Relaxed surfaces of YNiGe (Imm2)

Miller indices refer to the conventional cell with roughly a = 4.2 Å, b = 6.8 Å, c = 7.3 Å. A slab's termination, or an adsorbate's site, needn't be the most stable one. Unless it was free, the lattice is the bulk crystal's, which may come from another functional.

A (011) slab (4 Ge, 4 Ni and 4 Y atoms), relaxed in RPBE with the first 6 atoms held:
12
Lattice="4.2392 0 0 2.1196 5.1635 0 0 0 23.6158" pbc="T T F"
Ge 2.12 2.303 10.011
Y 4.239 0.163 10.679
Ni 4.239 3.229 10.802
Ge 4.239 4.639 12.813
Y 2.12 2.495 13.033
Ni 4.239 0.258 13.747
Ge 2.12 4.381 7.841
Y 4.239 2.322 7.906
Ni 2.12 0.159 8.608
Ge 4.239 2.078 15.375
Ni 2.12 3.006 15.73
Y 4.239 5.079 15.698

A (011) slab (4 Ge, 4 Ni and 4 Y atoms), relaxed in RPBE with the first 6 atoms held:
12
Lattice="4.2392 0 0 2.1196 5.1635 0 0 0 23.6158" pbc="T T F"
Ge 2.12 4.381 6.591
Y 4.239 2.322 6.656
Ni 2.12 0.159 7.358
Ge 2.12 2.303 8.761
Y 4.239 0.163 9.429
Ni 4.239 3.229 9.552
Ge 4.239 4.681 11.467
Y 2.12 2.502 11.876
Ni 4.239 0.173 12.582
Ge 4.239 1.935 14.232
Y 4.239 4.925 14.434
Ni 2.12 2.867 14.575

A (011) slab (4 Ge, 4 Ni and 4 Y atoms), relaxed in RPBE with the first 6 atoms held:
12
Lattice="4.2392 0 0 2.1196 5.1635 0 0 0 23.6158" pbc="T T F"
Ni 2.12 3.006 6.636
Y 4.239 5.079 6.667
Ge 4.239 2.078 6.991
Ni 4.239 0.258 8.619
Y 2.12 2.495 9.333
Ge 4.239 4.639 9.552
Y 4.239 0.26 11.581
Ni 4.239 3.281 11.618
Ge 2.12 2.374 12.439
Ni 2.12 0.187 13.731
Y 4.239 2.34 14.489
Ge 2.12 4.418 14.466

A (011) slab with C added as an adsorbate (1 C, 8 Ge, 8 Ni and 8 Y atoms), relaxed in RPBE with the first 12 atoms held:
25
Lattice="2.1196 5.1635 0 -6.3588 5.1635 0 0 0 23.6158" pbc="T T F"
Ge -2.12 4.381 6.591
Ge -4.239 9.545 6.591
Y 0 2.322 6.656
Y -2.12 7.486 6.656
Ni -4.239 5.322 7.358
Ni 0 5.322 7.358
Ge -2.12 2.303 8.761
Ge -4.239 7.466 8.761
Y 0 0.163 9.429
Y -2.12 5.326 9.429
Ni 0 3.229 9.552
Ni -2.12 8.392 9.552
Ge -4.253 4.675 11.474
Ge 0.018 4.691 11.481
Y -2.091 2.518 11.918
Y -4.287 7.632 11.858
Ni -2.109 5.514 12.392
Ni -0.004 0.087 12.655
Ge -2.162 7.233 14.184
Y -0.251 4.917 14.484
Y -4.018 5.019 14.491
Ge 0.106 1.854 14.612
Ni -4.231 8.324 14.551
C -4.253 10.194 14.625
Ni -2.097 2.721 14.665

A (011) slab (8 Ge, 8 Ni and 8 Y atoms), relaxed in RPBE with the first 12 atoms held:
24
Lattice="2.1196 5.1635 0 -6.3588 5.1635 0 0 0 23.6158" pbc="T T F"
Ge -2.12 4.381 6.591
Ge -4.239 9.545 6.591
Y 0 2.322 6.656
Y -2.12 7.486 6.656
Ni -4.239 5.322 7.358
Ni 0 5.322 7.358
Ge -2.12 2.303 8.761
Ge -4.239 7.466 8.761
Y 0 0.163 9.429
Y -2.12 5.326 9.429
Ni 0 3.229 9.552
Ni -2.12 8.392 9.552
Ge -4.238 4.677 11.47
Ge 0.001 4.678 11.47
Y -2.117 2.5 11.876
Y -4.238 7.663 11.876
Ni 0.001 0.174 12.583
Ni -2.119 5.34 12.581
Ge 0.001 1.936 14.236
Ge -2.12 7.101 14.234
Y -4.238 4.93 14.43
Y -0.001 4.929 14.43
Ni -2.119 2.866 14.579
Ni -4.239 8.033 14.576
